Relaxed surfaces of Nb3Se2 (I4/mmm)

Miller indices refer to the conventional cell with roughly a = 3.4 Å, c = 18.1 Å. A slab's termination, or an adsorbate's site, needn't be the most stable one. Unless it was free, the lattice is the bulk crystal's, which may come from another functional.

A (001) slab with H added as an adsorbate (1 H, 12 Nb and 8 Se atoms), relaxed in RPBE with the first 12 atoms held:
21
Lattice="6.8042 0 0 0 6.8042 0 0 0 20.3614" pbc="T T F"
Se 0 0 6.103
Se 3.402 0 6.103
Se 0 3.402 6.103
Se 3.402 3.402 6.103
Nb 1.701 1.701 7.353
Nb 5.103 1.701 7.353
Nb 1.701 5.103 7.353
Nb 5.103 5.103 7.353
Nb 0 0 8.931
Nb 3.402 0 8.931
Nb 0 3.402 8.931
Nb 3.402 3.402 8.931
Nb 5.103 5.103 10.45
Nb 5.103 1.701 10.527
Nb 1.701 5.103 10.527
Nb 1.701 1.701 10.709
Se 3.432 3.432 11.755
Se 6.774 3.432 11.755
Se 3.432 6.774 11.755
Se 6.774 6.774 11.755
H 1.701 1.701 12.509

A (001) slab with O added as an adsorbate (12 Nb, 1 O and 8 Se atoms), relaxed in RPBE with the first 12 atoms held:
21
Lattice="6.8042 0 0 0 6.8042 0 0 0 20.3614" pbc="T T F"
Se 0 0 6.103
Se 3.402 0 6.103
Se 0 3.402 6.103
Se 3.402 3.402 6.103
Nb 1.701 1.701 7.353
Nb 5.103 1.701 7.353
Nb 1.701 5.103 7.353
Nb 5.103 5.103 7.353
Nb 0 0 8.931
Nb 3.402 0 8.931
Nb 0 3.402 8.931
Nb 3.402 3.402 8.931
Nb 5.103 5.103 10.433
Nb 5.104 1.7 10.539
Nb 1.7 5.104 10.539
Nb 1.699 1.699 10.959
Se 3.525 3.525 11.76
Se 6.68 3.526 11.762
Se 3.526 6.68 11.762
Se 6.679 6.679 11.764
O 1.7 1.7 12.748

A (001) slab (12 Nb and 8 Se atoms), relaxed in RPBE with the first 12 atoms held:
20
Lattice="6.8042 0 0 0 6.8042 0 0 0 20.3614" pbc="T T F"
Se 0 0 6.103
Se 3.402 0 6.103
Se 0 3.402 6.103
Se 3.402 3.402 6.103
Nb 1.701 1.701 7.353
Nb 5.103 1.701 7.353
Nb 1.701 5.103 7.353
Nb 5.103 5.103 7.353
Nb 0 0 8.931
Nb 3.402 0 8.931
Nb 0 3.402 8.931
Nb 3.402 3.402 8.931
Nb 1.701 1.701 10.509
Nb 5.104 1.701 10.509
Nb 1.701 5.104 10.509
Nb 5.104 5.104 10.509
Se 0 0 11.752
Se 3.402 0 11.751
Se 0 3.402 11.751
Se 3.402 3.402 11.75
